Relaxed structures from a DFT study of Ta on Co's site at the prismatic ⟨a⟩ edge dislocation in Co (P63/mmc)

They can include metastable forms and reference structures, such as a clean host or a free molecule. Learned potentials proposed many of the starting structures, and made any amorphous part.

The defect in the dipole's cell (Co647Ta, net moment 1067.9 μB), relaxed in RPBE with the first 418 atoms held:
648
Lattice="34.2018 0 0 1.196 26.1624 0 0 0 8.156" pbc="T T T"
Co 28.325 1.156 0.001
Co 30.947 1.248 0.001
Co 17.907 1.325 0.001
Co 15.282 1.448 0.001
Co 33.582 1.363 0.001
Co 2.027 1.491 0.001
Co 4.681 1.609 0.001
Co 12.645 1.569 0.001
Co 7.336 1.68 0.001
Co 10.004 1.654 0.001
Co 21.863 3.33 0.001
Co 24.433 3.286 0.001
Co 27.003 3.29 0.001
Co 29.584 3.343 0.001
Co 19.279 3.416 0.001
Co 32.184 3.433 0.001
Co 0.604 3.548 0.001
Co 16.681 3.523 0.001
Co 14.055 3.643 0.001
Co 3.256 3.677 0.001
Co 5.948 3.788 0.001
Co 8.689 3.794 0.001
Co 11.393 3.764 0.001
Co 20.625 5.539 0.001
Co 23.17 5.476 0.001
Co 25.712 5.454 0
Co 28.258 5.478 0
Co 30.814 5.542 0
Co 18.069 5.632 0.001
Co 33.387 5.639 0
Co 15.489 5.74 0.001
Co 1.791 5.756 0
Co 4.462 5.893 0
Co 12.86 5.859 0.001
Co 7.307 5.96 0.001
Co 10.089 5.976 0.001
Co 24.451 7.643 0
Co 26.961 7.641 0
Co 21.945 7.691 0.001
Co 29.471 7.686 0
Co 19.448 7.778 0.001
Co 31.973 7.774 0
Co 16.964 7.889 0.001
Co 34.456 7.896 0.001
Co 14.511 8.026 0.001
Co 2.693 8.055 0.001
Co 12.108 8.194 0.001
Co 5.075 8.252 0.001
Co 7.418 8.374 0.002
Co 9.756 8.363 0.001
Co 33.101 10.05 0.001
Co 18.301 10.056 0.001
Co 1.332 10.203 0.001
Co 15.864 10.191 0.001
Co 13.442 10.341 0.001
Co 3.75 10.373 0.001
Co 6.172 10.517 0.001
Co 11.025 10.488 0.001
Co 8.597 10.565 0.001
Co 34.24 12.359 0.001
Co 2.466 12.515 0.001
Co 14.72 12.501 0.001
Co 4.905 12.645 0.001
Co 12.286 12.629 0.001
Co 7.365 12.718 0.001
Co 9.833 12.71 0.001
Co 1.202 14.665 0.001
Co 3.648 14.791 0.001
Co 13.531 14.785 0.001
Co 6.114 14.875 0.001
Co 8.594 14.902 0.001
Co 11.071 14.87 0.001
Co 2.369 16.935 0.001
Co 4.845 17.024 0.001
Co 12.322 17.026 0.001
Co 7.337 17.072 0.001
Co 9.833 17.072 0.001
Co 1.031 19.062 0.001
Co 3.535 19.158 0.001
Co 6.054 19.223 0.001
Co 8.577 19.248 0.001
Co 11.097 19.229 0.001
Co 13.61 19.169 0.001
Co 2.163 21.256 0.001
Co 4.732 21.344 0.001
Co 14.95 21.284 0.001
Co 7.291 21.399 0.001
Co 9.845 21.406 0.001
Co 12.396 21.365 0.001
Co 34.966 23.315 0.001
Co 3.377 23.429 0.001
Co 5.975 23.517 0.001
Co 11.141 23.542 0.001
Co 13.726 23.47 0.001
Co 8.561 23.56 0.001
Co 17.711 25.425 0.001
Co 33.546 25.354 0.001
Co 1.986 25.481 0.001
Co 15.089 25.548 0.001
Co 4.62 25.599 0.001
Co 12.473 25.646 0.001
Co 7.243 25.683 0.001
Co 9.857 25.705 0.001
Co 29.657 0.562 2.04
Co 16.566 0.744 2.04
Co 32.291 0.679 2.04
Co 0.731 0.806 2.04
Co 3.376 0.924 2.04
Co 13.939 0.867 2.04
Co 6.025 1.021 2.04
Co 8.662 1.047 2.04
Co 11.309 0.97 2.04
Co 23.138 2.623 2.04
Co 25.718 2.604 2.04
Co 28.304 2.644 2.04
Co 20.552 2.698 2.04
Co 30.901 2.732 2.04
Co 17.96 2.802 2.04
Co 33.513 2.845 2.04
Co 15.352 2.922 2.04
Co 1.942 2.969 2.04
Co 12.724 3.042 2.04
Co 4.597 3.087 2.04
Co 10.064 3.137 2.04
Co 7.308 3.195 2.04
Co 21.884 4.802 2.04
Co 24.435 4.759 2.039
Co 26.988 4.764 2.04
Co 29.547 4.817 2.04
Co 19.329 4.884 2.04
Co 32.116 4.905 2.04
Co 0.498 5.011 2.04
Co 16.766 4.986 2.04
Co 3.113 5.12 2.04
Co 14.178 5.092 2.04
Co 5.794 5.2 2.04
Co 8.76 5.176 2.04
Co 11.54 5.184 2.04
Co 23.183 6.936 2.039
Co 25.704 6.915 2.039
Co 28.227 6.94 2.039
Co 20.671 6.998 2.04
Co 30.746 7.003 2.039
Co 18.172 7.089 2.04
Co 33.251 7.098 2.04
Co 1.523 7.213 2.04
Co 15.695 7.195 2.04
Co 3.937 7.349 2.04
Co 13.263 7.314 2.04
Co 10.896 7.438 2.04
Co 6.281 7.463 2.041
Co 8.582 7.479 2.041
Co 19.489 9.227 2.04
Co 31.914 9.225 2.04
Co 17.037 9.339 2.04
Co 34.367 9.346 2.04
Co 2.593 9.495 2.04
Co 14.605 9.47 2.04
Co 12.192 9.616 2.04
Co 5.001 9.655 2.04
Co 9.791 9.741 2.04
Co 7.399 9.761 2.041
Co 33.081 11.494 2.04
Co 1.31 11.644 2.04
Co 15.879 11.634 2.04
Co 3.734 11.798 2.04
Co 13.454 11.774 2.04
Co 6.161 11.919 2.04
Co 11.028 11.897 2.04
Co 8.596 11.958 2.04
Co 34.246 13.8 2.04
Co 14.705 13.942 2.04
Co 2.472 13.952 2.04
Co 4.911 14.076 2.04
Co 7.362 14.142 2.04
Co 9.819 14.136 2.04
Co 12.267 14.062 2.04
Co 1.183 16.109 2.04
Co 3.635 16.233 2.04
Co 13.528 16.227 2.04
Co 6.105 16.314 2.04
Co 8.584 16.34 2.04
Co 11.061 16.309 2.04
Co 2.308 18.386 2.04
Co 4.811 18.475 2.04
Co 7.321 18.523 2.04
Co 9.83 18.522 2.04
Co 12.336 18.475 2.04
Co 35.093 20.521 2.04
Co 3.465 20.619 2.04
Co 13.654 20.628 2.04
Co 6.022 20.685 2.04
Co 8.568 20.71 2.04
Co 11.11 20.689 2.04
Co 33.674 22.612 2.04
Co 2.094 22.727 2.04
Co 4.695 22.818 2.04
Co 12.416 22.836 2.04
Co 14.999 22.752 2.04
Co 7.276 22.873 2.04
Co 9.846 22.879 2.04
Co 32.25 24.669 2.04
Co 16.37 24.843 2.04
Co 34.897 24.797 2.04
Co 3.33 24.912 2.04
Co 5.953 25.005 2.04
Co 8.555 25.049 2.04
Co 11.148 25.03 2.04
Co 13.756 24.95 2.04
Co 28.325 1.156 4.079
Co 30.947 1.248 4.079
Co 17.907 1.325 4.079
Co 15.282 1.448 4.079
Co 33.582 1.363 4.079
Co 2.027 1.491 4.079
Co 4.681 1.609 4.079
Co 12.645 1.569 4.079
Co 7.336 1.68 4.079
Co 10.004 1.654 4.079
Co 21.863 3.33 4.079
Co 24.433 3.286 4.079
Co 27.003 3.29 4.079
Co 29.584 3.343 4.079
Co 19.279 3.416 4.079
Co 32.184 3.433 4.079
Co 0.604 3.548 4.078
Co 16.681 3.523 4.079
Co 14.055 3.643 4.079
Co 3.256 3.677 4.079
Co 5.948 3.788 4.079
Co 8.689 3.794 4.079
Co 11.393 3.764 4.079
Co 20.625 5.539 4.079
Co 23.17 5.476 4.079
Co 25.712 5.454 4.078
Co 28.258 5.478 4.078
Co 30.814 5.542 4.078
Co 18.069 5.632 4.079
Co 33.387 5.639 4.078
Co 15.489 5.74 4.079
Co 1.791 5.756 4.078
Co 4.462 5.893 4.078
Co 12.86 5.859 4.079
Co 7.307 5.96 4.079
Co 10.089 5.976 4.079
Co 24.451 7.643 4.078
Co 26.961 7.641 4.078
Co 21.945 7.691 4.079
Co 29.471 7.686 4.078
Co 19.448 7.778 4.079
Co 31.973 7.774 4.078
Co 16.964 7.889 4.079
Co 34.456 7.897 4.079
Co 14.511 8.026 4.079
Co 2.693 8.055 4.079
Co 12.108 8.194 4.079
Co 5.075 8.252 4.079
Co 7.418 8.374 4.08
Co 9.756 8.363 4.079
Co 33.101 10.05 4.079
Co 18.301 10.056 4.079
Co 1.332 10.203 4.079
Co 15.864 10.191 4.079
Co 13.442 10.341 4.079
Co 3.75 10.373 4.079
Co 6.172 10.517 4.079
Co 11.025 10.488 4.079
Co 8.597 10.565 4.079
Co 34.24 12.359 4.079
Co 2.466 12.515 4.079
Co 14.72 12.501 4.079
Co 4.905 12.645 4.079
Co 12.286 12.629 4.079
Co 7.365 12.718 4.079
Co 9.833 12.71 4.079
Co 1.202 14.665 4.079
Co 3.648 14.791 4.079
Co 13.531 14.785 4.079
Co 6.114 14.875 4.079
Co 8.594 14.902 4.079
Co 11.071 14.87 4.079
Co 2.369 16.935 4.079
Co 4.845 17.024 4.079
Co 12.322 17.026 4.079
Co 7.337 17.072 4.079
Co 9.833 17.072 4.079
Co 1.031 19.062 4.079
Co 3.535 19.158 4.079
Co 6.054 19.223 4.079
Co 8.577 19.248 4.079
Co 11.097 19.229 4.079
Co 13.61 19.169 4.079
Co 2.163 21.256 4.079
Co 4.732 21.344 4.079
Co 14.95 21.284 4.079
Co 7.291 21.399 4.079
Co 9.845 21.406 4.079
Co 12.396 21.365 4.079
Co 34.966 23.315 4.079
Co 3.377 23.429 4.079
Co 5.975 23.517 4.079
Co 11.141 23.542 4.079
Co 13.726 23.47 4.079
Co 8.561 23.56 4.079
Co 17.711 25.425 4.079
Co 33.546 25.354 4.079
Co 1.986 25.481 4.079
Co 15.089 25.548 4.079
Co 4.62 25.599 4.079
Co 12.473 25.646 4.079
Co 7.243 25.683 4.079
Co 9.857 25.705 4.079
Co 29.657 0.562 6.118
Co 16.566 0.744 6.118
Co 32.291 0.679 6.118
Co 0.731 0.806 6.118
Co 3.376 0.924 6.118
Co 13.939 0.867 6.118
Co 6.025 1.021 6.118
Co 8.662 1.047 6.118
Co 11.309 0.97 6.118
Co 23.138 2.623 6.118
Co 25.718 2.604 6.118
Co 28.304 2.644 6.118
Co 20.552 2.698 6.118
Co 30.901 2.732 6.118
Co 17.96 2.802 6.118
Co 33.513 2.845 6.118
Co 15.352 2.922 6.118
Co 1.942 2.969 6.118
Co 12.724 3.042 6.118
Co 4.597 3.087 6.118
Co 10.064 3.137 6.118
Co 7.308 3.195 6.118
Co 21.884 4.802 6.118
Co 24.435 4.759 6.117
Co 26.988 4.764 6.118
Co 29.547 4.817 6.118
Co 19.329 4.884 6.118
Co 32.116 4.905 6.118
Co 0.498 5.011 6.118
Co 16.766 4.986 6.118
Co 3.113 5.12 6.118
Co 14.178 5.092 6.118
Co 5.794 5.2 6.118
Co 8.76 5.176 6.118
Co 11.54 5.184 6.118
Co 23.183 6.936 6.117
Co 25.704 6.915 6.117
Co 28.227 6.94 6.117
Co 20.671 6.998 6.118
Co 30.746 7.003 6.117
Co 18.172 7.089 6.118
Co 33.251 7.098 6.118
Co 1.523 7.213 6.118
Co 15.695 7.195 6.118
Co 3.937 7.349 6.118
Co 13.263 7.314 6.118
Co 10.896 7.438 6.118
Co 6.281 7.463 6.119
Co 8.582 7.479 6.119
Co 19.489 9.227 6.118
Co 31.914 9.225 6.118
Co 17.037 9.339 6.118
Co 34.367 9.346 6.118
Co 2.593 9.495 6.118
Co 14.605 9.47 6.118
Co 12.192 9.616 6.118
Co 5.001 9.655 6.118
Co 9.791 9.741 6.118
Co 7.399 9.761 6.119
Co 33.081 11.494 6.118
Co 1.31 11.644 6.118
Co 15.879 11.634 6.118
Co 3.734 11.798 6.118
Co 13.454 11.774 6.118
Co 6.161 11.919 6.118
Co 11.028 11.897 6.118
Co 8.596 11.958 6.118
Co 34.246 13.8 6.118
Co 14.705 13.942 6.118
Co 2.472 13.952 6.118
Co 4.911 14.076 6.118
Co 7.362 14.142 6.118
Co 9.819 14.136 6.118
Co 12.267 14.062 6.118
Co 1.183 16.109 6.118
Co 3.635 16.233 6.118
Co 13.528 16.227 6.118
Co 6.105 16.314 6.118
Co 8.584 16.34 6.118
Co 11.061 16.309 6.118
Co 2.308 18.386 6.118
Co 4.811 18.475 6.118
Co 7.321 18.523 6.118
Co 9.83 18.522 6.118
Co 12.336 18.475 6.118
Co 35.093 20.521 6.118
Co 3.465 20.619 6.118
Co 13.654 20.628 6.118
Co 6.022 20.685 6.118
Co 8.568 20.71 6.118
Co 11.11 20.689 6.118
Co 33.674 22.612 6.118
Co 2.094 22.727 6.118
Co 4.695 22.818 6.118
Co 12.416 22.836 6.118
Co 14.999 22.752 6.118
Co 7.276 22.873 6.118
Co 9.846 22.879 6.118
Co 32.25 24.669 6.118
Co 16.37 24.843 6.118
Co 34.897 24.797 6.118
Co 3.33 24.912 6.118
Co 5.953 25.005 6.118
Co 8.555 25.049 6.118
Co 11.148 25.03 6.118
Co 13.756 24.95 6.118
Co 23.128 1.137 0.001
Co 25.723 1.114 0.001
Co 20.518 1.221 0
Co 25.698 9.82 0
Co 28.177 9.843 0
Co 20.753 9.939 0.001
Co 23.22 9.854 0
Co 30.647 9.924 0
Co 26.922 12.011 0
Co 22.014 12.101 0.001
Co 29.372 12.079 0
Co 19.58 12.231 0.001
Co 31.811 12.201 0
Co 17.149 12.364 0.001
Co 23.255 14.257 0.003
Co 20.836 14.405 -0.001
Co 30.55 14.352 0
Co 18.407 14.537 0.001
Co 32.973 14.511 0.001
Co 15.974 14.667 0.001
Co 26.877 16.407 0.021
Co 22.117 16.574 0.018
Co 31.695 16.658 0.001
Co 17.25 16.828 0.001
Co 34.12 16.811 0
Co 14.795 16.939 0.001
Co 28.05 18.7 0.008
Co 21.016 18.861 0.008
Co 18.581 18.975 -0.001
Co 16.106 19.078 0
Co 25.471 20.987 0.024
Co 28.459 20.974 0.006
Co 31.158 21.042 0.003
Co 17.505 21.184 0.001
Co 33.78 21.152 0.001
Co 24.191 23.041 0.001
Co 29.671 23.072 0.003
Co 32.332 23.191 0.002
Co 18.912 23.252 0
Co 16.314 23.369 0
Co 25.61 25.12 0.002
Co 28.248 25.138 0
Co 22.957 25.204 0.002
Co 30.898 25.235 0.002
Co 21.8 0.531 2.04
Co 24.421 0.466 2.04
Co 27.036 0.479 2.04
Co 19.18 0.632 2.04
Co 21.959 9.14 2.04
Co 24.447 9.09 2.039
Co 26.944 9.088 2.039
Co 29.438 9.134 2.039
Co 23.21 11.293 2.039
Co 25.688 11.256 2.039
Co 28.171 11.278 2.039
Co 20.75 11.38 2.04
Co 30.637 11.362 2.039
Co 18.31 11.502 2.04
Co 24.452 13.446 2.039
Co 26.923 13.43 2.039
Co 21.998 13.536 2.039
Co 29.384 13.501 2.039
Co 31.824 13.633 2.04
Co 19.567 13.672 2.04
Co 17.137 13.806 2.04
Co 25.717 15.568 2.039
Co 28.14 15.619 2.039
Co 23.254 15.661 2.039
Co 20.844 15.839 2.04
Co 30.558 15.763 2.04
Co 32.964 15.949 2.04
Co 18.42 15.979 2.04
Co 15.982 16.112 2.04
Co 27.01 17.795 2.038
Ta 24.617 17.904 2.038
Co 29.314 17.875 2.039
Co 22.148 18.006 2.039
Co 31.639 18.098 2.04
Co 19.751 18.15 2.04
Co 17.31 18.278 2.04
Co 34.048 18.261 2.04
Co 14.83 18.389 2.04
Co 26.858 20.194 2.04
Co 21.38 20.335 2.039
Co 29.776 20.254 2.04
Co 18.772 20.432 2.04
Co 24.04 20.362 2.04
Co 32.483 20.406 2.04
Co 16.203 20.535 2.04
Co 25.57 22.408 2.04
Co 28.302 22.37 2.04
Co 20.195 22.539 2.04
Co 22.815 22.481 2.04
Co 31.01 22.477 2.04
Co 17.587 22.647 2.04
Co 24.262 24.537 2.04
Co 26.94 24.492 2.04
Co 29.592 24.549 2.04
Co 21.603 24.631 2.04
Co 18.985 24.728 2.04
Co 23.128 1.137 4.079
Co 25.723 1.114 4.079
Co 20.518 1.221 4.08
Co 25.698 9.82 4.078
Co 28.177 9.843 4.079
Co 20.753 9.939 4.079
Co 23.22 9.854 4.078
Co 30.647 9.924 4.079
Co 24.463 12.022 4.08
Co 26.922 12.01 4.077
Co 22.014 12.101 4.078
Co 29.372 12.079 4.078
Co 19.58 12.231 4.079
Co 31.811 12.201 4.079
Co 17.149 12.364 4.079
Co 25.692 14.191 4.08
Co 28.121 14.237 4.079
Co 23.255 14.257 4.075
Co 20.836 14.405 4.08
Co 30.55 14.352 4.079
Co 18.407 14.537 4.079
Co 32.973 14.511 4.079
Co 15.974 14.667 4.079
Co 24.497 16.383 4.121
Co 26.877 16.407 4.056
Co 29.285 16.493 4.082
Co 22.117 16.574 4.06
Co 19.687 16.703 4.08
Co 31.695 16.658 4.078
Co 17.25 16.828 4.079
Co 34.12 16.811 4.079
Co 14.795 16.939 4.079
Co 28.051 18.7 4.069
Co 23.391 18.778 4.145
Co 30.381 18.806 4.088
Co 21.016 18.861 4.071
Co 32.777 18.948 4.081
Co 18.581 18.975 4.08
Co 16.106 19.078 4.08
Co 22.699 21.013 4.082
Co 25.473 20.987 4.056
Co 28.459 20.974 4.074
Co 31.158 21.042 4.077
Co 20.081 21.082 4.082
Co 17.505 21.184 4.079
Co 33.78 21.152 4.079
Co 24.19 23.041 4.078
Co 26.945 22.967 4.081
Co 21.522 23.147 4.084
Co 29.67 23.071 4.077
Co 32.332 23.191 4.079
Co 18.912 23.252 4.08
Co 16.313 23.369 4.08
Co 25.609 25.12 4.078
Co 28.248 25.138 4.08
Co 22.957 25.204 4.078
Co 30.898 25.235 4.079
Co 20.324 25.312 4.081
Co 25.756 18.707 4.245
Co 21.803 0.523 6.118
Co 24.42 0.461 6.118
Co 27.034 0.478 6.118
Co 19.186 0.625 6.118
Co 21.959 9.139 6.118
Co 24.447 9.091 6.117
Co 26.944 9.089 6.117
Co 29.437 9.134 6.117
Co 23.21 11.294 6.117
Co 25.687 11.257 6.117
Co 28.169 11.281 6.117
Co 20.75 11.38 6.118
Co 30.635 11.364 6.117
Co 18.31 11.502 6.118
Co 26.921 13.433 6.117
Co 21.995 13.532 6.117
Co 24.45 13.452 6.117
Co 29.381 13.506 6.117
Co 31.821 13.638 6.118
Co 19.564 13.67 6.118
Co 17.136 13.806 6.118
Co 25.707 15.592 6.117
Co 28.122 15.629 6.117
Co 23.243 15.665 6.117
Co 20.842 15.832 6.118
Co 30.543 15.774 6.117
Co 18.42 15.979 6.118
Co 32.957 15.95 6.118
Co 15.982 16.112 6.118
Co 24.522 17.775 6.116
Co 26.925 17.758 6.116
Co 29.247 17.896 6.117
Co 22.159 17.964 6.117
Co 19.765 18.147 6.118
Co 31.617 18.094 6.118
Co 17.314 18.278 6.118
Co 34.039 18.26 6.118
Co 14.832 18.389 6.118
Co 24.204 20.195 6.117
Co 26.973 20.216 6.118
Co 21.412 20.302 6.118
Co 29.796 20.268 6.118
Co 18.782 20.428 6.118
Co 32.482 20.405 6.118
Co 16.206 20.535 6.118
Co 22.867 22.412 6.118
Co 25.574 22.368 6.118
Co 28.319 22.379 6.118
Co 20.211 22.525 6.118
Co 31.016 22.483 6.118
Co 17.591 22.645 6.118
Co 24.266 24.516 6.118
Co 26.934 24.485 6.118
Co 21.622 24.608 6.118
Co 29.595 24.553 6.118
Co 18.99 24.722 6.118
Co 25.755 18.707 7.987
Co 24.496 16.384 8.111
Co 23.39 18.778 8.088
Co 30.381 18.806 8.147
Co 24.463 12.022 8.155
Co 25.692 14.191 8.154
Co 28.121 14.237 8.154
Co 29.285 16.493 8.152
Co 19.687 16.703 8.155
Co 32.777 18.948 8.155
Co 22.699 21.013 8.154
Co 20.081 21.082 8.154
Co 26.945 22.966 8.155
Co 21.522 23.147 8.152
Co 20.324 25.312 8.154
